Relaxed structures from a DFT study of these cases:
- a 2-atom Ni cluster on θ-TaN(0001), with a full layer of NH in the places of the next N
- a single Ni adatom on θ-TaN(0001), with a full layer of NH in the places of the next N
- a 3-atom Ni cluster on θ-TaN(0001), with a full layer of NH in the places of the next N
- a 4-atom Ni cluster on θ-TaN(0001), with a full layer of NH in the places of the next N
- a 5-atom Ni cluster on θ-TaN(0001), with a full layer of NH in the places of the next N
- a 6-atom Ni cluster on θ-TaN(0001), with a full layer of NH in the places of the next N

They can include metastable forms and reference structures, such as a clean host or a free molecule. Learned potentials proposed many of the starting structures, and made any amorphous part.

A slab (H12N48Ni3Ta48, net moment 6.9 μB), relaxed in r2SCAN+rVV10 with the first 36 atoms held:
111
Lattice="10.1499 0 0 -5.0749 8.79 0 0 0 29.4" pbc="T T F"
Ta 0 0 2
Ta 5.075 0 2
Ta 2.537 1.465 2
Ta 7.612 1.465 2
Ta 0 2.93 2
Ta 5.075 2.93 2
Ta -2.538 4.395 2
Ta 2.537 4.395 2
Ta 0 5.86 2
Ta 5.075 5.86 2
Ta -2.538 7.325 2
Ta 2.537 7.325 2
N 3.383 0 3.44
N 8.458 0 3.44
N 0.846 1.465 3.44
N 5.921 1.465 3.44
N -1.692 2.93 3.44
N 3.383 2.93 3.44
N 0.846 4.395 3.44
N 5.921 4.395 3.44
N -1.692 5.86 3.44
N 3.383 5.86 3.44
N -4.229 7.325 3.44
N 0.846 7.325 3.44
Ta 0 0 4.88
Ta 5.075 0 4.88
Ta 2.537 1.465 4.88
Ta 7.612 1.465 4.88
Ta 0 2.93 4.88
Ta 5.075 2.93 4.88
Ta -2.538 4.395 4.88
Ta 2.537 4.395 4.88
Ta 0 5.86 4.88
Ta 5.075 5.86 4.88
Ta -2.538 7.325 4.88
Ta 2.537 7.325 4.88
N 8.456 0.004 6.32
N 0.842 1.465 6.317
N 5.926 1.465 6.316
N -1.692 2.93 6.323
N 3.385 2.93 6.311
N 0.842 4.395 6.317
N 5.926 4.396 6.316
N -1.693 5.856 6.32
N 3.382 5.862 6.31
N -4.231 7.328 6.314
N 0.844 7.322 6.314
N -1.693 8.788 6.31
Ta 10.145 0.003 7.774
Ta 2.539 1.463 7.758
Ta 7.616 1.469 7.787
Ta -0.005 2.93 7.775
Ta 5.08 2.93 7.763
Ta -2.534 4.391 7.787
Ta 2.539 4.397 7.758
Ta -0.005 5.858 7.774
Ta 5.075 5.863 7.762
Ta -2.54 7.323 7.767
Ta 2.535 7.327 7.767
Ta 0 8.787 7.762
N 8.452 0.004 9.194
N 0.849 1.463 9.174
N 5.92 1.462 9.177
N -1.688 2.93 9.219
N 3.396 2.93 9.159
N 0.849 4.397 9.174
N 5.92 4.399 9.177
N -1.698 5.856 9.194
N 3.378 5.865 9.162
N -4.234 7.344 9.175
N 0.841 7.306 9.175
N -1.697 8.786 9.162
Ta 2.558 1.458 10.61
Ta 0.125 2.93 10.639
Ta 5.057 2.93 10.623
Ta 2.558 4.402 10.61
Ta 5.067 5.885 10.619
Ta -2.553 7.321 10.629
Ta 2.522 7.329 10.629
Ta -0.008 8.766 10.619
Ta 7.568 1.46 10.691
Ta 7.568 4.4 10.691
Ta -0.007 5.862 10.673
Ta 5.068 8.788 10.673
N 5.841 1.422 11.859
N 3.389 2.93 11.854
N 5.841 4.438 11.859
N 3.38 5.87 11.856
N -4.229 7.325 11.879
N 0.846 7.326 11.879
N -1.695 8.781 11.856
N 0.925 1.425 11.951
N 0.926 4.436 11.951
N -1.705 5.874 11.977
N 3.37 8.777 11.977
N 7.866 2.93 12.296
Ni -0.881 1.735 12.678
Ni -0.881 4.125 12.678
H 3.404 0.009 12.869
H 1.387 1.437 12.857
H 5.809 1.375 12.869
H 3.428 2.93 12.866
H 1.388 4.424 12.857
H 5.809 4.486 12.869
H 3.404 5.852 12.869
H -1.883 6.245 12.906
H 0.834 7.307 12.891
H 5.908 7.343 12.891
H 3.191 8.404 12.905
H 7.131 2.93 12.993
Ni -0.468 2.932 14.594

A slab (H12N48Ni3Ta48, net moment 2.8 μB), relaxed in RPBE with the first 36 atoms held:
111
Lattice="10.1499 0 0 -5.0749 8.79 0 0 0 29.4" pbc="T T F"
Ta 0 0 2
Ta 5.075 0 2
Ta 2.537 1.465 2
Ta 7.612 1.465 2
Ta 0 2.93 2
Ta 5.075 2.93 2
Ta -2.538 4.395 2
Ta 2.537 4.395 2
Ta 0 5.86 2
Ta 5.075 5.86 2
Ta -2.538 7.325 2
Ta 2.537 7.325 2
N 3.383 0 3.44
N 8.458 0 3.44
N 0.846 1.465 3.44
N 5.921 1.465 3.44
N -1.692 2.93 3.44
N 3.383 2.93 3.44
N 0.846 4.395 3.44
N 5.921 4.395 3.44
N -1.692 5.86 3.44
N 3.383 5.86 3.44
N -4.229 7.325 3.44
N 0.846 7.325 3.44
Ta 0 0 4.88
Ta 5.075 0 4.88
Ta 2.537 1.465 4.88
Ta 7.612 1.465 4.88
Ta 0 2.93 4.88
Ta 5.075 2.93 4.88
Ta -2.538 4.395 4.88
Ta 2.537 4.395 4.88
Ta 0 5.86 4.88
Ta 5.075 5.86 4.88
Ta -2.538 7.325 4.88
Ta 2.537 7.325 4.88
N 8.457 0.004 6.341
N 0.843 1.465 6.339
N 5.926 1.464 6.338
N -1.692 2.93 6.343
N 3.385 2.93 6.332
N 0.843 4.395 6.339
N 5.926 4.396 6.338
N -1.693 5.856 6.341
N 3.383 5.862 6.331
N -4.231 7.328 6.337
N 0.844 7.322 6.337
N -1.692 8.788 6.331
Ta 10.145 0.003 7.818
Ta 2.538 1.463 7.802
Ta 7.616 1.468 7.831
Ta -0.005 2.93 7.819
Ta 5.08 2.93 7.807
Ta -2.534 4.392 7.831
Ta 2.538 4.397 7.802
Ta -0.005 5.857 7.818
Ta 5.076 5.863 7.807
Ta -2.54 7.323 7.811
Ta 2.535 7.327 7.811
Ta 0.001 8.787 7.807
N 0.848 1.465 9.239
N 5.922 1.461 9.244
N 3.397 2.93 9.223
N 0.848 4.395 9.239
N 5.922 4.399 9.244
N 3.378 5.864 9.226
N -4.234 7.345 9.241
N 0.841 7.306 9.241
N -1.697 8.786 9.226
N 8.452 0.006 9.259
N -1.687 2.93 9.277
N -1.698 5.854 9.259
Ta 2.558 1.461 10.694
Ta 0.104 2.93 10.73
Ta 5.065 2.93 10.708
Ta 2.558 4.399 10.694
Ta 5.068 5.883 10.704
Ta -2.554 7.322 10.714
Ta 2.521 7.328 10.714
Ta -0.007 8.767 10.704
Ta 10.141 0.007 10.763
Ta 7.577 1.471 10.789
Ta 7.577 4.389 10.789
Ta -0.009 5.853 10.763
N 5.842 1.419 11.971
N 3.391 2.93 11.96
N 5.842 4.441 11.971
N 3.38 5.869 11.962
N -4.229 7.326 11.987
N 0.846 7.324 11.987
N -1.695 8.782 11.962
N 0.926 1.432 12.06
N 0.926 4.429 12.06
N -1.704 5.885 12.088
N 3.371 8.766 12.088
N 7.863 2.93 12.47
Ni -0.886 1.724 12.864
Ni -0.886 4.136 12.864
H 3.4 0.01 12.98
H 5.791 1.369 12.986
H 1.37 1.452 12.98
H 3.425 2.93 12.977
H 1.37 4.409 12.98
H 5.791 4.491 12.986
H 3.399 5.85 12.98
H -1.867 6.248 13.029
H 0.838 7.316 13.004
H 5.913 7.334 13.004
H 3.207 8.4 13.028
H 7.113 2.93 13.16
Ni -0.483 2.933 14.848

A slab (H12N48Ni4Ta48, net moment 3 μB), relaxed in PBEsol with the first 36 atoms held:
112
Lattice="10.1499 0 0 -5.0749 8.79 0 0 0 29.4" pbc="T T F"
Ta 0 0 2
Ta 5.075 0 2
Ta 2.537 1.465 2
Ta 7.612 1.465 2
Ta 0 2.93 2
Ta 5.075 2.93 2
Ta -2.538 4.395 2
Ta 2.537 4.395 2
Ta 0 5.86 2
Ta 5.075 5.86 2
Ta -2.538 7.325 2
Ta 2.537 7.325 2
N 3.383 0 3.44
N 8.458 0 3.44
N 0.846 1.465 3.44
N 5.921 1.465 3.44
N -1.692 2.93 3.44
N 3.383 2.93 3.44
N 0.846 4.395 3.44
N 5.921 4.395 3.44
N -1.692 5.86 3.44
N 3.383 5.86 3.44
N -4.229 7.325 3.44
N 0.846 7.325 3.44
Ta 0 0 4.88
Ta 5.075 0 4.88
Ta 2.537 1.465 4.88
Ta 7.612 1.465 4.88
Ta 0 2.93 4.88
Ta 5.075 2.93 4.88
Ta -2.538 4.395 4.88
Ta 2.537 4.395 4.88
Ta 0 5.86 4.88
Ta 5.075 5.86 4.88
Ta -2.538 7.325 4.88
Ta 2.537 7.325 4.88
N 3.384 0 6.309
N 8.457 0 6.306
N 0.846 1.466 6.307
N 5.919 1.465 6.309
N -1.692 2.931 6.309
N 3.384 2.931 6.309
N 0.846 4.396 6.309
N 5.921 4.394 6.309
N -1.691 5.859 6.309
N 3.383 5.859 6.309
N -4.229 7.324 6.307
N 0.844 7.325 6.309
Ta 0 0 7.75
Ta 5.076 0 7.76
Ta 2.538 1.464 7.757
Ta 7.612 1.466 7.757
Ta -0.001 2.93 7.757
Ta 5.075 2.93 7.76
Ta -2.538 4.397 7.76
Ta 2.536 4.393 7.761
Ta 0 5.86 7.76
Ta 5.074 5.86 7.757
Ta -2.537 7.325 7.757
Ta 2.537 7.324 7.757
N 3.384 0 9.158
N 8.468 0 9.16
N 0.84 1.456 9.16
N 5.924 1.465 9.159
N -1.692 2.93 9.157
N 3.381 2.927 9.16
N 0.843 4.392 9.16
N 5.918 4.398 9.16
N -1.694 5.864 9.16
N 3.383 5.86 9.158
N -4.234 7.334 9.161
N 0.85 7.325 9.159
Ta 0 0 10.608
Ta 5.083 0 10.627
Ta 2.54 1.453 10.611
Ta 7.62 1.473 10.61
Ta -0.012 2.927 10.61
Ta 5.075 2.93 10.616
Ta -2.542 4.402 10.627
Ta 2.533 4.388 10.627
Ta 0 5.86 10.615
Ta 5.064 5.863 10.611
Ta -2.535 7.336 10.611
Ta 2.546 7.317 10.61
N 3.387 0 11.846
N 5.923 1.467 11.849
N -1.694 2.933 11.846
N 3.384 2.926 11.849
N 0.842 4.394 11.849
N 5.917 4.396 11.849
N -1.691 5.864 11.848
N 3.381 5.857 11.846
N 0.849 7.322 11.849
N 8.442 0 11.896
N 0.852 1.479 11.894
N 5.926 7.312 11.896
H 3.302 0.001 12.87
H 8.049 0 12.858
H 5.927 1.487 12.87
H 1.038 1.798 12.865
H -1.648 2.852 12.869
H 3.398 2.915 12.871
H 0.825 4.401 12.87
H 5.9 4.389 12.87
H -1.673 5.871 12.869
H 3.427 5.938 12.87
H -4.028 7.003 12.869
H 0.852 7.304 12.87
Ni 5.061 8.789 13.15
Ni 1.252 0.017 15.045
Ni 9.462 1.115 15.016
Ni 4.406 7.677 15.025

A slab (H12N48Ni4Ta48, net moment 3 μB), relaxed in PBEsol with the first 36 atoms held:
112
Lattice="10.1499 0 0 -5.0749 8.79 0 0 0 29.4" pbc="T T F"
Ta 0 0 2
Ta 5.075 0 2
Ta 2.537 1.465 2
Ta 7.612 1.465 2
Ta 0 2.93 2
Ta 5.075 2.93 2
Ta -2.538 4.395 2
Ta 2.537 4.395 2
Ta 0 5.86 2
Ta 5.075 5.86 2
Ta -2.538 7.325 2
Ta 2.537 7.325 2
N 3.383 0 3.44
N 8.458 0 3.44
N 0.846 1.465 3.44
N 5.921 1.465 3.44
N -1.692 2.93 3.44
N 3.383 2.93 3.44
N 0.846 4.395 3.44
N 5.921 4.395 3.44
N -1.692 5.86 3.44
N 3.383 5.86 3.44
N -4.229 7.325 3.44
N 0.846 7.325 3.44
Ta 0 0 4.88
Ta 5.075 0 4.88
Ta 2.537 1.465 4.88
Ta 7.612 1.465 4.88
Ta 0 2.93 4.88
Ta 5.075 2.93 4.88
Ta -2.538 4.395 4.88
Ta 2.537 4.395 4.88
Ta 0 5.86 4.88
Ta 5.075 5.86 4.88
Ta -2.538 7.325 4.88
Ta 2.537 7.325 4.88
N 8.457 -0.001 6.309
N 0.846 1.464 6.306
N 5.919 1.465 6.309
N 3.384 2.93 6.309
N 8.457 2.93 6.307
N 0.846 4.396 6.306
N 5.919 4.395 6.309
N -1.692 5.861 6.309
N 3.384 5.861 6.309
N -4.229 7.324 6.309
N 0.846 7.326 6.309
N -1.691 8.789 6.309
Ta 0 2.93 7.749
Ta 5.075 0 7.76
Ta 10.149 0 7.757
Ta 2.538 1.465 7.757
Ta 7.612 1.464 7.757
Ta 5.077 2.93 7.76
Ta -2.538 4.396 7.757
Ta 2.538 4.395 7.757
Ta -0.001 5.86 7.757
Ta 5.075 5.86 7.76
Ta -2.539 7.327 7.76
Ta 2.536 7.324 7.76
N 3.381 0.003 9.16
N 8.458 0 9.158
N 0.84 1.474 9.16
N 5.925 1.465 9.16
N -1.682 2.93 9.16
N 3.383 2.93 9.157
N 0.841 4.386 9.16
N 5.924 4.395 9.16
N -1.692 5.86 9.157
N 3.381 5.857 9.159
N -4.231 7.328 9.159
N 0.844 7.322 9.16
Ta 5.075 0 10.616
Ta 10.138 0.003 10.609
Ta 2.54 1.476 10.611
Ta 7.62 1.457 10.612
Ta 0 2.93 10.607
Ta 5.083 2.93 10.628
Ta -2.529 4.403 10.61
Ta 2.54 4.384 10.61
Ta -0.012 5.857 10.61
Ta 5.075 5.86 10.615
Ta -2.542 7.332 10.628
Ta 2.533 7.318 10.628
N 3.384 0.003 11.849
N 5.922 1.463 11.849
N 3.386 2.93 11.847
N 5.923 4.397 11.849
N -1.693 5.862 11.847
N 3.384 5.856 11.849
N 0.842 7.324 11.849
N 5.917 7.326 11.848
N 3.382 8.787 11.847
N 0.855 1.452 11.893
N 8.445 2.928 11.896
N 0.852 4.409 11.894
H 3.397 0.016 12.87
H 8.503 0.075 12.87
H 1.022 1.125 12.866
H 5.925 1.446 12.87
H 3.291 2.93 12.871
H 8.076 2.958 12.866
H 5.923 4.417 12.87
H 1.052 4.727 12.863
H -1.646 5.783 12.871
H 3.399 5.845 12.87
H 0.825 7.33 12.87
H 5.899 7.319 12.87
Ni 0.003 2.931 13.146
Ni -0.587 1.815 15.04
Ni 1.319 2.97 15.003
Ni -0.635 4.045 15.024

A slab (H12N48Ni4Ta48, net moment 2 μB), relaxed in PBEsol with the first 36 atoms held:
112
Lattice="10.1499 0 0 -5.0749 8.79 0 0 0 29.4" pbc="T T F"
Ta 0 0 2
Ta 5.075 0 2
Ta 2.537 1.465 2
Ta 7.612 1.465 2
Ta 0 2.93 2
Ta 5.075 2.93 2
Ta -2.538 4.395 2
Ta 2.537 4.395 2
Ta 0 5.86 2
Ta 5.075 5.86 2
Ta -2.538 7.325 2
Ta 2.537 7.325 2
N 3.383 0 3.44
N 8.458 0 3.44
N 0.846 1.465 3.44
N 5.921 1.465 3.44
N -1.692 2.93 3.44
N 3.383 2.93 3.44
N 0.846 4.395 3.44
N 5.921 4.395 3.44
N -1.692 5.86 3.44
N 3.383 5.86 3.44
N -4.229 7.325 3.44
N 0.846 7.325 3.44
Ta 0 0 4.88
Ta 5.075 0 4.88
Ta 2.537 1.465 4.88
Ta 7.612 1.465 4.88
Ta 0 2.93 4.88
Ta 5.075 2.93 4.88
Ta -2.538 4.395 4.88
Ta 2.537 4.395 4.88
Ta 0 5.86 4.88
Ta 5.075 5.86 4.88
Ta -2.538 7.325 4.88
Ta 2.537 7.325 4.88
N 3.385 -0.001 6.31
N 8.46 0.004 6.311
N 0.844 1.464 6.31
N 5.921 1.464 6.315
N 3.383 2.932 6.31
N 8.458 2.928 6.31
N 0.846 4.396 6.315
N 5.919 4.396 6.31
N -1.69 5.861 6.31
N 3.385 5.856 6.311
N 0.841 7.325 6.311
N 5.919 7.325 6.315
Ta 2.537 7.325 7.735
Ta 0.001 0.002 7.763
Ta 5.073 0 7.763
Ta 2.537 1.465 7.753
Ta 7.613 1.467 7.763
Ta 0.001 2.932 7.756
Ta 5.076 2.928 7.756
Ta -2.538 4.395 7.753
Ta 2.538 4.393 7.763
Ta -0.002 5.859 7.763
Ta 5.076 5.858 7.763
Ta -2.54 7.325 7.756
N 8.458 0 9.152
N 0.837 1.466 9.159
N 5.922 1.464 9.177
N -1.686 2.923 9.159
N 3.389 2.937 9.159
N 0.847 4.397 9.177
N 5.911 4.394 9.159
N -1.688 5.869 9.159
N 3.383 5.86 9.152
N 0.845 7.325 9.152
N 5.919 7.325 9.177
N -1.688 8.782 9.159
Ta 2.537 7.325 10.507
Ta 2.537 1.465 10.593
Ta 0.006 2.941 10.607
Ta 5.081 2.92 10.606
Ta -2.538 4.395 10.593
Ta -2.55 7.325 10.607
Ta 0.004 0.017 10.662
Ta 7.625 1.477 10.662
Ta 2.55 4.383 10.662
Ta 5.079 5.844 10.662
Ta -0.017 5.865 10.661
Ta -0.017 8.785 10.662
N 3.343 0.019 11.843
N 0.882 1.49 11.843
N 3.387 2.886 11.843
N -1.688 2.975 11.843
N 5.957 4.37 11.843
N -1.732 5.841 11.843
N 5.915 1.476 11.936
N 0.84 4.385 11.936
N -4.217 7.325 11.936
N 8.677 0.378 12.266
N 3.601 5.483 12.266
N 0.41 7.325 12.266
Ni 1.83 6.099 12.572
Ni 3.952 7.325 12.572
Ni 1.83 8.551 12.572
H 3.324 0.062 12.864
H 0.929 1.486 12.864
H 5.75 1.76 12.908
H 3.359 2.848 12.864
H -1.715 3.013 12.864
H 0.677 4.103 12.909
H 6.004 4.375 12.864
H -1.751 5.799 12.864
H -3.893 7.325 12.909
H 9.03 0.99 13.012
H 3.955 4.87 13.011
H -0.297 7.325 13.012
Ni 2.537 7.325 14.433

A slab (H12N48Ni4Ta48, net moment 3 μB), relaxed in PBEsol with the first 36 atoms held:
112
Lattice="10.1499 0 0 -5.0749 8.79 0 0 0 29.4" pbc="T T F"
Ta 0 0 2
Ta 5.075 0 2
Ta 2.537 1.465 2
Ta 7.612 1.465 2
Ta 0 2.93 2
Ta 5.075 2.93 2
Ta -2.538 4.395 2
Ta 2.537 4.395 2
Ta 0 5.86 2
Ta 5.075 5.86 2
Ta -2.538 7.325 2
Ta 2.537 7.325 2
N 3.383 0 3.44
N 8.458 0 3.44
N 0.846 1.465 3.44
N 5.921 1.465 3.44
N -1.692 2.93 3.44
N 3.383 2.93 3.44
N 0.846 4.395 3.44
N 5.921 4.395 3.44
N -1.692 5.86 3.44
N 3.383 5.86 3.44
N -4.229 7.325 3.44
N 0.846 7.325 3.44
Ta 0 0 4.88
Ta 5.075 0 4.88
Ta 2.537 1.465 4.88
Ta 7.612 1.465 4.88
Ta 0 2.93 4.88
Ta 5.075 2.93 4.88
Ta -2.538 4.395 4.88
Ta 2.537 4.395 4.88
Ta 0 5.86 4.88
Ta 5.075 5.86 4.88
Ta -2.538 7.325 4.88
Ta 2.537 7.325 4.88
N 3.383 0 6.309
N 8.459 0.002 6.308
N 0.846 1.465 6.31
N 5.92 1.465 6.31
N -1.692 2.93 6.309
N 3.383 2.928 6.309
N 0.844 4.394 6.309
N 5.922 4.394 6.308
N -1.692 5.86 6.31
N 3.383 5.86 6.304
N -4.228 7.327 6.308
N 0.844 7.326 6.308
Ta 2.537 4.394 7.748
Ta 5.076 5.861 7.745
Ta 2.537 7.326 7.745
Ta 0 0 7.759
Ta 5.074 0.002 7.761
Ta 2.536 1.464 7.762
Ta 7.612 1.466 7.761
Ta -0.001 2.928 7.762
Ta 5.074 2.931 7.76
Ta -2.536 4.395 7.761
Ta 0.001 5.86 7.76
Ta -2.536 7.325 7.761
N 3.384 5.861 9.138
N 3.382 0 9.168
N 8.457 0 9.158
N 0.843 1.46 9.167
N 5.917 1.471 9.166
N -1.692 2.929 9.168
N 3.38 2.933 9.164
N 0.85 4.394 9.164
N 5.92 4.399 9.161
N -1.685 5.86 9.166
N -4.229 7.324 9.158
N 0.85 7.327 9.161
Ta 5.076 0.008 10.624
Ta 2.53 1.458 10.628
Ta 7.602 1.467 10.627
Ta -0.002 2.92 10.627
Ta 5.07 2.939 10.624
Ta -2.531 4.4 10.624
Ta 2.533 4.387 10.614
Ta 0.01 5.86 10.624
Ta 5.086 5.862 10.597
Ta -2.531 7.318 10.627
Ta 2.533 7.335 10.597
Ta 5.069 8.779 10.625
N 3.384 5.862 11.806
N 0.841 1.456 11.86
N 5.915 1.472 11.857
N 3.385 2.927 11.892
N 8.455 2.929 11.859
N 0.841 4.395 11.891
N 5.924 4.393 11.887
N -1.683 5.858 11.856
N 0.842 7.326 11.887
N 5.917 7.324 11.911
N -1.691 8.787 11.859
N 3.384 8.786 11.911
H 3.391 -0.001 12.88
H 8.591 0.272 12.905
H 0.855 1.482 12.882
H 5.919 1.46 12.878
H 3.447 2.746 12.911
H -1.696 2.937 12.88
H 6.008 4.216 12.903
H 0.658 4.362 12.911
H -1.696 5.856 12.878
H 0.647 7.312 12.904
H -4.056 7.577 12.905
Ni 2.742 4.734 13.199
Ni 4.788 5.983 13.16
Ni 2.786 7.133 13.159
H 2.63 4.535 14.766
Ni 3.429 5.936 15.05

A slab (H12N48Ni4Ta48, net moment 5.4 μB), relaxed in PBEsol with the first 36 atoms held:
112
Lattice="10.1499 0 0 -5.0749 8.79 0 0 0 29.4" pbc="T T F"
Ta 0 0 2
Ta 5.075 0 2
Ta 2.537 1.465 2
Ta 7.612 1.465 2
Ta 0 2.93 2
Ta 5.075 2.93 2
Ta -2.538 4.395 2
Ta 2.537 4.395 2
Ta 0 5.86 2
Ta 5.075 5.86 2
Ta -2.538 7.325 2
Ta 2.537 7.325 2
N 3.383 0 3.44
N 8.458 0 3.44
N 0.846 1.465 3.44
N 5.921 1.465 3.44
N -1.692 2.93 3.44
N 3.383 2.93 3.44
N 0.846 4.395 3.44
N 5.921 4.395 3.44
N -1.692 5.86 3.44
N 3.383 5.86 3.44
N -4.229 7.325 3.44
N 0.846 7.325 3.44
Ta 0 0 4.88
Ta 5.075 0 4.88
Ta 2.537 1.465 4.88
Ta 7.612 1.465 4.88
Ta 0 2.93 4.88
Ta 5.075 2.93 4.88
Ta -2.538 4.395 4.88
Ta 2.537 4.395 4.88
Ta 0 5.86 4.88
Ta 5.075 5.86 4.88
Ta -2.538 7.325 4.88
Ta 2.537 7.325 4.88
N 3.383 0 6.309
N 8.459 0 6.309
N 0.847 1.463 6.308
N 5.92 1.465 6.309
N 3.383 2.929 6.309
N 8.457 2.929 6.307
N 0.846 4.395 6.307
N 5.919 4.395 6.308
N -1.692 5.861 6.307
N 3.383 5.861 6.309
N -4.229 7.325 6.309
N 0.846 7.327 6.308
Ta 5.075 0.001 7.76
Ta 2.538 1.464 7.759
Ta 7.612 1.464 7.757
Ta 0 2.929 7.753
Ta 5.074 2.93 7.76
Ta 2.538 4.395 7.757
Ta 7.611 4.395 7.754
Ta 0 5.861 7.754
Ta 5.074 5.861 7.76
Ta -2.538 7.325 7.759
Ta 2.538 7.326 7.759
Ta -5.075 8.789 7.759
N -1.691 2.931 9.146
N 0.844 4.395 9.146
N -1.692 5.859 9.148
N 8.459 0.001 9.158
N 0.845 1.466 9.152
N 5.921 1.466 9.159
N 3.381 2.929 9.158
N 5.92 4.395 9.156
N 3.382 5.861 9.158
N -4.229 7.324 9.16
N 0.845 7.325 9.155
N -1.691 8.789 9.16
Ta 5.075 0.001 10.62
Ta 10.149 0 10.62
Ta 2.537 1.466 10.619
Ta 7.613 1.466 10.613
Ta 0 2.93 10.602
Ta 5.074 2.931 10.619
Ta -2.536 4.395 10.604
Ta 2.535 4.394 10.612
Ta -0.001 5.858 10.603
Ta 5.073 5.86 10.62
Ta -2.536 7.322 10.621
Ta 2.536 7.326 10.619
N 8.458 0.001 11.844
N 0.848 1.46 11.835
N 5.923 1.467 11.844
N -1.692 2.93 11.819
N 3.381 2.93 11.843
N 0.845 4.395 11.818
N 5.924 4.394 11.84
N -1.69 5.856 11.829
N 3.379 5.859 11.843
N -4.228 7.323 11.846
N 0.844 7.32 11.84
N -1.692 8.787 11.846
H 8.466 0.035 12.866
H 5.95 1.478 12.865
H 0.794 1.557 12.87
H 3.345 2.942 12.865
H -1.647 2.969 12.868
H 0.794 4.377 12.867
H 5.997 4.39 12.861
H -1.641 5.775 12.872
H 3.352 5.839 12.865
H -4.218 7.324 12.867
H 0.81 7.251 12.861
H -1.698 8.78 12.867
Ni 0.23 2.604 14.852
Ni 8.31 3.156 14.945
Ni 0.787 4.674 14.943
Ni -1.287 5.23 14.958

A slab (H12N48Ni4Ta48, net moment 3.1 μB), relaxed in r2SCAN+rVV10 with the first 36 atoms held:
112
Lattice="10.1499 0 0 -5.0749 8.79 0 0 0 29.4" pbc="T T F"
Ta 0 0 2
Ta 5.075 0 2
Ta 2.537 1.465 2
Ta 7.612 1.465 2
Ta 0 2.93 2
Ta 5.075 2.93 2
Ta -2.538 4.395 2
Ta 2.537 4.395 2
Ta 0 5.86 2
Ta 5.075 5.86 2
Ta -2.538 7.325 2
Ta 2.537 7.325 2
N 3.383 0 3.44
N 8.458 0 3.44
N 0.846 1.465 3.44
N 5.921 1.465 3.44
N -1.692 2.93 3.44
N 3.383 2.93 3.44
N 0.846 4.395 3.44
N 5.921 4.395 3.44
N -1.692 5.86 3.44
N 3.383 5.86 3.44
N -4.229 7.325 3.44
N 0.846 7.325 3.44
Ta 0 0 4.88
Ta 5.075 0 4.88
Ta 2.537 1.465 4.88
Ta 7.612 1.465 4.88
Ta 0 2.93 4.88
Ta 5.075 2.93 4.88
Ta -2.538 4.395 4.88
Ta 2.537 4.395 4.88
Ta 0 5.86 4.88
Ta 5.075 5.86 4.88
Ta -2.538 7.325 4.88
Ta 2.537 7.325 4.88
N 3.384 -0.001 6.315
N 8.458 -0.001 6.315
N 0.846 1.465 6.313
N 5.92 1.465 6.315
N -1.692 2.93 6.313
N 3.384 2.93 6.315
N 0.846 4.396 6.313
N 5.92 4.395 6.315
N -1.692 5.861 6.315
N 3.383 5.861 6.315
N -4.229 7.324 6.315
N 0.846 7.326 6.315
Ta 5.075 0 7.772
Ta 10.149 0 7.768
Ta 2.538 1.466 7.769
Ta 7.613 1.464 7.768
Ta 0 2.93 7.764
Ta 5.077 2.93 7.772
Ta -2.537 4.396 7.769
Ta 2.538 4.394 7.769
Ta -0.001 5.86 7.769
Ta 5.075 5.86 7.771
Ta -2.539 7.327 7.772
Ta 2.536 7.323 7.772
N 3.382 0.004 9.177
N 8.458 -0.001 9.174
N 0.841 1.473 9.177
N 5.925 1.464 9.177
N -1.682 2.93 9.177
N 3.384 2.93 9.175
N 0.841 4.386 9.177
N 5.925 4.395 9.177
N -1.692 5.86 9.175
N 3.382 5.856 9.177
N -4.232 7.328 9.177
N 0.844 7.322 9.177
Ta 5.076 0.001 10.64
Ta 10.138 0.007 10.634
Ta 2.537 1.478 10.634
Ta 7.625 1.458 10.634
Ta 0 2.93 10.639
Ta 5.086 2.929 10.649
Ta -2.525 4.401 10.635
Ta 2.537 4.381 10.635
Ta -0.011 5.852 10.635
Ta 5.075 5.859 10.64
Ta -2.544 7.334 10.649
Ta 2.532 7.316 10.649
N 3.384 0.003 11.873
N 0.857 1.445 11.924
N 5.925 1.462 11.874
N 3.391 2.929 11.87
N 8.436 2.93 11.926
N 0.856 4.414 11.926
N 5.925 4.397 11.874
N -1.696 5.867 11.87
N 3.384 5.856 11.874
N 0.842 7.323 11.873
N 5.917 7.327 11.873
N 3.38 8.783 11.871
H 3.4 0.007 12.887
H 8.49 0.049 12.886
H 1.052 1.105 12.87
H 5.92 1.441 12.887
H 3.326 2.926 12.886
H 8.034 2.926 12.868
H 5.918 4.417 12.887
H 1.062 4.756 12.869
H -1.662 5.814 12.886
H 3.405 5.853 12.887
H 0.83 7.336 12.886
H 5.903 7.315 12.886
Ni -0.005 2.93 13.211
Ni -0.655 1.803 15.082
Ni 1.281 2.936 15.092
Ni -0.667 4.047 15.082
